Relaxed structures: P63/mmc PtSb(10-11) on Cmcm TaB(010)

3 cells of PtSb(10-11) on 8 of TaB(010), with [01-1-1] along [101]; the film is strained by +1.0% and −0.7% in the plane and +0.1% along its normal. The learned potential PET-MAD placed the film on the substrate, for up to three pairs of terminations. DFT then relaxed up to 6 Å on each side of the interface, with the rest of the substrate held and the rest of the film rigid, and the same atoms of each slab alone.

The interface (48 B, 24 Pt, 24 Sb and 48 Ta atoms), relaxed in r2SCAN+rVV10:
144
Lattice="6.3006 6.5457 0 -6.3006 6.5457 0 0 0 38.4" pbc="T T F"
Ta -2.365 3.272 7.575
Ta 0.785 3.272 7.575
Ta -5.516 6.545 7.575
Ta -2.365 6.545 7.575
Ta 0.785 6.545 7.575
Ta 3.935 6.545 7.575
Ta -2.365 9.818 7.575
Ta 0.785 9.818 7.575
B -0.789 1.633 8.332
B -3.939 4.906 8.332
B -0.789 4.906 8.332
B 2.361 4.906 8.332
B -3.939 8.179 8.332
B -0.789 8.179 8.332
B 2.361 8.179 8.332
B -0.789 11.451 8.332
B 0.786 1.635 9.31
B -2.364 4.908 9.31
B 0.786 4.908 9.31
B 3.937 4.908 9.31
B -2.364 8.181 9.31
B 0.786 8.181 9.31
B 3.937 8.181 9.31
B 0.786 11.453 9.31
Ta -0.787 3.271 10.069
Ta 2.364 3.271 10.069
Ta -3.937 6.544 10.069
Ta -0.787 6.544 10.069
Ta 2.364 6.544 10.069
Ta 5.514 6.544 10.069
Ta -0.787 9.816 10.069
Ta 2.364 9.816 10.069
Ta 0.788 1.637 11.875
Ta -2.362 4.91 11.875
Ta 0.788 4.91 11.875
Ta 3.938 4.91 11.875
Ta -2.362 8.183 11.875
Ta 0.788 8.183 11.875
Ta 3.938 8.183 11.875
Ta 0.788 11.456 11.875
B -0.788 3.273 12.604
B 2.363 3.273 12.604
B -3.938 6.546 12.604
B -0.788 6.546 12.604
B 2.363 6.546 12.604
B 5.513 6.546 12.604
B -0.788 9.819 12.604
B 2.363 9.819 12.604
B -2.363 3.273 13.649
B 0.788 3.273 13.649
B -5.513 6.546 13.649
B -2.363 6.546 13.649
B 0.788 6.546 13.649
B 3.938 6.546 13.649
B -2.363 9.819 13.649
B 0.788 9.819 13.649
Ta -0.79 1.635 14.383
Ta -3.939 4.907 14.377
Ta -0.786 4.907 14.377
Ta 2.365 4.91 14.391
Ta -3.94 8.185 14.374
Ta -0.786 8.185 14.374
Ta 2.365 8.18 14.383
Ta -0.79 11.455 14.392
Ta -2.363 3.263 16.202
Ta 0.787 3.272 16.226
Ta -5.517 6.541 16.222
Ta -2.362 6.546 16.164
Ta 0.791 6.541 16.222
Ta -2.364 9.829 16.218
Ta 0.788 9.819 16.226
Ta 3.938 6.546 16.256
B -3.934 8.169 16.907
B -0.791 8.17 16.91
B -0.79 1.641 16.977
B -3.927 4.915 16.986
B -0.798 4.915 16.985
B 2.365 8.187 16.976
B 2.359 4.913 17.056
B -0.784 11.459 17.052
B -2.363 8.17 17.829
B 0.789 1.626 17.931
B -2.363 4.939 17.915
B 0.784 8.173 17.932
B 0.768 4.916 17.961
B 3.937 4.905 18.009
B 3.937 8.182 17.964
B 0.807 11.462 17.962
Ta 2.337 3.167 18.73
Ta -3.874 6.609 18.724
Ta -0.85 6.607 18.724
Ta -0.768 9.721 18.728
Ta -0.868 3.242 18.794
Ta 2.35 6.642 18.813
Ta 5.524 6.637 18.808
Ta 2.442 9.784 18.795
Pt 0.752 4.847 20.229
Pt 0.824 11.392 20.228
Pt 3.93 4.753 20.341
Pt -2.357 8.335 20.483
Pt -0.25 2.26 21.256
Sb -2.36 4.033 21.347
Pt 1.83 8.806 21.265
Sb 3.94 7.172 21.495
Sb -4.553 6.962 21.557
Sb -0.171 6.961 21.559
Sb 2.114 3.619 22.084
Sb -0.54 10.157 22.075
Pt -2.362 6.529 23.088
Pt 1.872 6.737 23.366
Pt 6 6.736 23.361
Sb -0.311 2.603 24.405
Sb 1.876 9.152 24.403
Sb -2.367 8.836 24.514
Pt -2.369 4.327 24.709
Pt 1.867 4.291 24.694
Pt -0.309 10.833 24.69
Sb -4.477 6.058 24.944
Sb -0.26 6.058 24.945
Sb 3.934 6.071 24.984
Pt 1.835 1.998 26.195
Pt -0.265 8.544 26.195
Pt 3.935 8.544 26.195
Sb -2.368 4.421 27.507
Sb 1.833 4.421 27.507
Sb -0.267 10.967 27.507
Pt -4.466 6.226 27.735
Pt -0.265 6.226 27.735
Pt 3.935 6.226 27.735
Sb -0.266 1.463 27.896
Sb -2.366 8.008 27.896
Sb 1.834 8.008 27.896
Pt -0.271 3.888 29.228
Pt -2.371 10.433 29.228
Pt 1.829 10.433 29.228
Pt -0.272 1.407 30.495
Sb -4.473 6.328 30.515
Sb -0.272 6.328 30.515
Sb 3.928 6.328 30.515
Pt -2.372 7.953 30.495
Pt 1.828 7.953 30.495
Sb -2.37 3.161 30.936
Sb 1.83 3.161 30.936
Sb -0.27 9.707 30.936

The strained slab of P63/mmc PtSb(10-11) alone (24 Pt and 24 Sb atoms), relaxed in r2SCAN+rVV10:
48
Lattice="6.3006 6.5457 0 -6.3006 6.5457 0 0 0 24" pbc="T T F"
Pt -4.451 4.764 6.814
Pt -0.251 4.764 6.814
Pt 3.949 4.764 6.813
Sb -4.452 7.191 7.533
Sb -0.251 7.191 7.533
Sb 3.949 7.19 7.534
Pt -0.25 2.278 7.994
Pt -2.35 8.824 7.994
Pt 1.85 8.824 7.994
Sb -2.351 4.039 8.063
Sb 1.849 4.039 8.063
Sb -0.251 10.585 8.063
Pt -2.356 6.491 9.412
Pt 1.844 6.492 9.412
Pt 6.044 6.492 9.412
Sb -0.254 2.358 10.669
Sb -2.354 8.904 10.669
Sb 1.847 8.904 10.669
Pt -2.353 4.122 10.816
Pt 1.847 4.122 10.816
Pt -0.253 10.668 10.816
Sb -4.455 5.966 11.089
Sb -0.255 5.966 11.089
Sb 3.946 5.965 11.089
Pt -4.454 8.43 12.38
Pt -0.254 8.43 12.38
Pt 3.946 8.43 12.38
Sb -2.357 4.306 13.692
Sb 1.844 4.306 13.692
Sb -0.256 10.852 13.692
Pt -4.455 6.111 13.92
Pt -0.254 6.111 13.92
Pt 3.946 6.111 13.92
Sb -0.255 1.348 14.081
Sb -2.356 7.894 14.081
Sb 1.845 7.894 14.081
Pt -0.26 3.773 15.413
Pt -2.36 10.319 15.413
Pt 1.84 10.319 15.413
Pt -0.261 1.293 16.68
Sb -4.462 6.213 16.7
Sb -0.262 6.213 16.7
Sb 3.939 6.213 16.7
Pt -2.361 7.838 16.68
Pt 1.839 7.838 16.68
Sb -2.359 3.047 17.12
Sb 1.841 3.047 17.12
Sb -0.259 9.592 17.12

The interface (48 B, 24 Pt, 24 Sb and 48 Ta atoms), relaxed in r2SCAN+rVV10:
144
Lattice="6.3006 6.5457 0 -6.3006 6.5457 0 0 0 38.4" pbc="T T F"
Ta -2.365 3.272 7.416
Ta 0.785 3.272 7.416
Ta -5.516 6.545 7.416
Ta -2.365 6.545 7.416
Ta 0.785 6.545 7.416
Ta 3.935 6.545 7.416
Ta -2.365 9.818 7.416
Ta 0.785 9.818 7.416
B -0.789 1.633 8.173
B -3.939 4.906 8.173
B -0.789 4.906 8.173
B 2.361 4.906 8.173
B -3.939 8.179 8.173
B -0.789 8.179 8.173
B 2.361 8.179 8.173
B -0.789 11.451 8.173
B 0.786 1.635 9.15
B -2.364 4.908 9.15
B 0.786 4.908 9.15
B 3.937 4.908 9.15
B -2.364 8.181 9.15
B 0.786 8.181 9.15
B 3.937 8.181 9.15
B 0.786 11.453 9.15
Ta -0.787 3.271 9.91
Ta 2.364 3.271 9.91
Ta -3.937 6.544 9.91
Ta -0.787 6.544 9.91
Ta 2.364 6.544 9.91
Ta 5.514 6.544 9.91
Ta -0.787 9.816 9.91
Ta 2.364 9.816 9.91
Ta 0.788 1.637 11.716
Ta -2.362 4.91 11.716
Ta 0.788 4.91 11.716
Ta 3.938 4.91 11.716
Ta -2.362 8.183 11.716
Ta 0.788 8.183 11.716
Ta 3.938 8.183 11.716
Ta 0.788 11.456 11.716
B -0.788 3.273 12.444
B 2.363 3.273 12.444
B -3.938 6.546 12.444
B -0.788 6.546 12.444
B 2.363 6.546 12.444
B 5.513 6.546 12.444
B -0.788 9.819 12.444
B 2.363 9.819 12.444
B -2.363 3.273 13.489
B 0.788 3.273 13.489
B -5.513 6.546 13.489
B -2.363 6.546 13.489
B 0.788 6.546 13.489
B 3.938 6.546 13.489
B -2.363 9.819 13.489
B 0.788 9.819 13.489
Ta -0.788 1.639 14.215
Ta -3.939 4.909 14.229
Ta -0.787 4.907 14.221
Ta 2.364 4.909 14.229
Ta -3.931 8.182 14.227
Ta -0.787 8.184 14.23
Ta 2.357 8.182 14.228
Ta -0.787 11.454 14.225
Ta -2.372 3.275 16.036
Ta 0.798 3.275 16.034
Ta -5.516 6.544 16.044
Ta 3.94 6.545 16.046
Ta -2.346 6.546 16.062
Ta 0.77 6.547 16.063
Ta -2.35 9.819 16.069
Ta 0.776 9.818 16.072
B -0.787 1.647 16.776
B -3.94 4.914 16.813
B -0.788 4.876 16.818
B 2.363 4.913 16.81
B -3.931 8.188 16.805
B 2.357 8.191 16.815
B -0.788 8.179 16.902
B -0.788 11.466 16.865
B 0.786 1.647 17.715
B 3.943 8.196 17.724
B -2.359 4.89 17.778
B 0.781 4.887 17.779
B 3.939 4.928 17.805
B -2.364 8.173 17.817
B 0.788 8.173 17.82
B 0.784 11.477 17.807
Ta -0.784 3.245 18.645
Ta 2.391 3.288 18.61
Ta 2.357 6.55 18.555
Ta -3.935 6.554 18.554
Ta 5.508 6.62 18.635
Ta 2.334 9.837 18.621
Ta -0.789 6.431 18.693
Ta -0.786 9.851 18.708
Sb 0.996 1.605 20.504
Sb 3.657 8.134 20.561
Pt -0.819 4.293 21.046
Sb -3.192 5.347 21.011
Sb 1.57 5.328 21.001
Sb -0.787 8.035 21.005
Pt -2.772 9.934 21.067
Pt 1.167 9.945 21.08
Sb -0.803 11.671 21.114
Pt -0.772 1.099 22.511
Pt -2.929 7.603 22.641
Pt 1.426 7.594 22.597
Sb -0.774 3.452 23.713
Sb -2.91 9.983 23.804
Sb 1.353 9.967 23.808
Pt -2.906 5.207 23.873
Pt 1.357 5.227 23.908
Pt -0.775 11.733 23.864
Sb -5.022 7.053 24.22
Sb 3.479 7.053 24.232
Sb -0.769 6.99 24.281
Pt -2.824 2.983 25.48
Pt 1.272 2.977 25.481
Pt -0.778 9.491 25.457
Sb -2.878 5.411 26.761
Sb 1.323 5.411 26.761
Sb -0.777 11.957 26.761
Pt -4.974 7.202 26.999
Pt -0.773 7.202 26.999
Pt 3.427 7.202 26.999
Sb -0.775 2.457 27.202
Sb -2.875 9.003 27.202
Sb 1.325 9.003 27.202
Pt -0.784 4.869 28.485
Pt 3.416 4.87 28.485
Pt 1.316 11.415 28.485
Sb -4.968 7.367 29.73
Sb -0.768 7.367 29.73
Sb 3.433 7.367 29.73
Pt -0.762 2.567 29.937
Pt -2.862 9.113 29.937
Pt 1.338 9.113 29.937
Sb -2.865 4.175 30.381
Sb 1.335 4.175 30.381
Sb -0.765 10.72 30.381
Pt -2.873 6.612 31.007
Pt 1.327 6.612 31.007
Pt 5.528 6.612 31.007

The strained slab of P63/mmc PtSb(10-11) alone (24 Pt and 24 Sb atoms), relaxed in r2SCAN+rVV10:
48
Lattice="6.3006 6.5457 0 -6.3006 6.5457 0 0 0 24" pbc="T T F"
Sb 1.307 1.788 6.848
Sb -0.793 8.334 6.848
Sb 3.407 8.334 6.848
Sb -2.893 5.128 7.249
Sb 1.308 5.128 7.249
Sb -0.793 11.674 7.249
Pt -0.792 3.498 7.378
Pt -2.893 10.043 7.378
Pt 1.308 10.043 7.378
Pt -0.795 0.991 8.557
Pt -2.895 7.537 8.558
Pt 1.306 7.537 8.557
Sb -0.792 3.403 9.957
Pt -2.892 5.184 10.036
Pt 1.308 5.184 10.036
Sb -2.892 9.949 9.957
Sb 1.308 9.949 9.957
Pt -0.792 11.73 10.036
Sb -4.993 7.015 10.259
Sb -0.793 7.015 10.259
Sb 3.407 7.015 10.259
Pt 1.308 2.917 11.629
Pt -0.792 9.463 11.629
Pt 3.408 9.463 11.629
Sb -2.893 5.377 12.884
Sb 1.308 5.377 12.884
Sb -0.793 11.923 12.884
Pt -4.989 7.168 13.122
Pt -0.789 7.168 13.122
Pt 3.412 7.168 13.122
Sb -0.79 2.423 13.326
Sb -2.891 8.969 13.326
Sb 1.31 8.969 13.326
Pt -0.799 4.835 14.608
Pt 3.401 4.835 14.608
Pt 1.301 11.381 14.608
Sb -4.983 7.333 15.853
Sb -0.783 7.333 15.853
Sb 3.417 7.333 15.853
Pt -0.777 2.533 16.061
Pt -2.877 9.079 16.061
Pt 1.323 9.079 16.061
Sb -2.88 4.141 16.505
Sb 1.32 4.141 16.505
Sb -0.78 10.686 16.505
Pt -2.888 6.578 17.131
Pt 1.312 6.578 17.131
Pt 5.512 6.578 17.131

The interface (48 B, 24 Pt, 24 Sb and 48 Ta atoms), relaxed in r2SCAN+rVV10:
144
Lattice="6.3006 6.5457 0 -6.3006 6.5457 0 0 0 38.4" pbc="T T F"
B -2.359 3.272 7.428
B 0.791 3.272 7.428
B -5.51 6.545 7.428
B -2.359 6.545 7.428
B 0.791 6.545 7.428
B 3.941 6.545 7.428
B -2.36 9.818 7.428
B 0.791 9.818 7.428
Ta -0.784 1.635 7.804
Ta -3.935 4.908 7.804
Ta -0.784 4.908 7.804
Ta 2.366 4.908 7.804
Ta -3.935 8.181 7.804
Ta -0.784 8.181 7.804
Ta 2.366 8.181 7.804
Ta -0.784 11.454 7.804
Ta -2.362 3.272 9.707
Ta 0.788 3.272 9.707
Ta -5.512 6.545 9.707
Ta -2.362 6.545 9.707
Ta 0.788 6.545 9.707
Ta 3.939 6.545 9.707
Ta -2.362 9.817 9.707
Ta 0.788 9.817 9.707
B -0.788 1.635 10.386
B -3.938 4.908 10.386
B -0.788 4.908 10.386
B 2.363 4.908 10.386
B -3.938 8.181 10.386
B -0.788 8.181 10.386
B 2.363 8.181 10.386
B -0.788 11.454 10.386
B 0.787 1.636 11.468
B -2.363 4.909 11.468
B 0.787 4.909 11.468
B 3.938 4.909 11.468
B -2.363 8.182 11.468
B 0.787 8.182 11.468
B 3.938 8.182 11.468
B 0.787 11.455 11.468
Ta -0.788 3.273 12.187
Ta 2.363 3.273 12.187
Ta -3.938 6.546 12.187
Ta -0.788 6.546 12.187
Ta 2.363 6.546 12.187
Ta 5.513 6.546 12.187
Ta -0.788 9.819 12.187
Ta 2.363 9.819 12.187
Ta 0.788 1.632 13.993
Ta -2.361 4.908 13.986
Ta 0.794 4.91 13.989
Ta 3.931 4.91 13.989
Ta -2.362 8.178 13.993
Ta 0.794 8.18 13.994
Ta 3.932 8.181 13.994
Ta 0.787 11.454 13.985
B -0.789 3.268 14.707
B 2.363 3.261 14.725
B -3.937 6.548 14.717
B -0.782 6.546 14.707
B 5.508 6.547 14.707
B 2.363 6.553 14.735
B -0.785 9.814 14.705
B 2.363 9.812 14.732
B -2.364 3.272 15.814
B 0.795 3.261 15.825
B -5.516 6.545 15.811
B -2.357 6.544 15.81
B 0.798 6.544 15.831
B 3.929 6.544 15.831
B -2.369 9.807 15.825
B 0.792 9.817 15.812
Ta -0.79 1.635 16.498
Ta -3.937 4.932 16.498
Ta -0.78 4.908 16.469
Ta 2.364 4.894 16.5
Ta -0.783 8.181 16.495
Ta -0.792 11.454 16.467
Ta -3.937 8.162 16.551
Ta 2.364 8.185 16.559
Ta -2.341 3.305 18.344
Ta -5.563 6.495 18.306
Ta -2.308 6.495 18.305
Ta 0.77 9.85 18.337
Ta 0.788 3.257 18.362
Ta -2.36 9.802 18.361
Ta 0.782 6.505 18.495
Ta 3.943 6.504 18.491
B -0.748 1.625 18.849
B -0.771 4.882 18.838
B 2.364 4.91 18.763
B -0.826 8.17 18.842
B -0.802 11.428 18.829
B -3.936 4.892 18.917
B -3.937 8.047 19.019
B 2.361 8.233 19.104
Pt 0.466 8.379 20.535
Pt 4.243 8.36 20.534
Pt -3.924 6.294 20.612
Pt 2.369 2.493 20.864
Sb 2.374 4.995 21.029
Sb -1.835 4.516 21.131
Sb 0.278 11.088 21.095
Sb 0.203 1.409 22.033
Pt 0.248 6.107 21.976
Pt 4.508 6.093 21.978
Sb -1.792 7.928 22.032
Sb 2.354 8.053 22.339
Pt -3.949 4.217 22.934
Pt 0.215 3.764 23.34
Pt -1.954 10.291 23.331
Sb -3.979 6.27 24.542
Sb 4.417 6.138 24.632
Sb 0.226 6.154 24.637
Pt 0.144 1.437 24.801
Pt -1.804 7.985 24.804
Sb -1.981 3.328 24.887
Pt 2.317 8.002 24.939
Sb 0.305 9.887 24.857
Sb 2.304 3.213 25.031
Pt -1.882 5.656 26.316
Pt 2.318 5.656 26.316
Pt 0.218 12.202 26.316
Sb 0.216 1.533 27.628
Sb -1.885 8.079 27.628
Sb 2.316 8.079 27.628
Pt -1.882 3.337 27.856
Pt 2.318 3.337 27.856
Pt 0.218 9.883 27.856
Sb -3.983 5.12 28.017
Sb 0.217 5.12 28.017
Sb 4.417 5.12 28.017
Pt -3.988 7.545 29.349
Pt 0.212 7.545 29.349
Pt 4.412 7.545 29.349
Sb -1.89 3.44 30.636
Sb 2.311 3.44 30.636
Pt -3.99 5.065 30.616
Pt 0.211 5.065 30.616
Pt 4.411 5.065 30.616
Sb 0.21 9.985 30.636
Sb 0.213 0.273 31.057
Sb -1.887 6.819 31.057
Sb 2.313 6.819 31.057
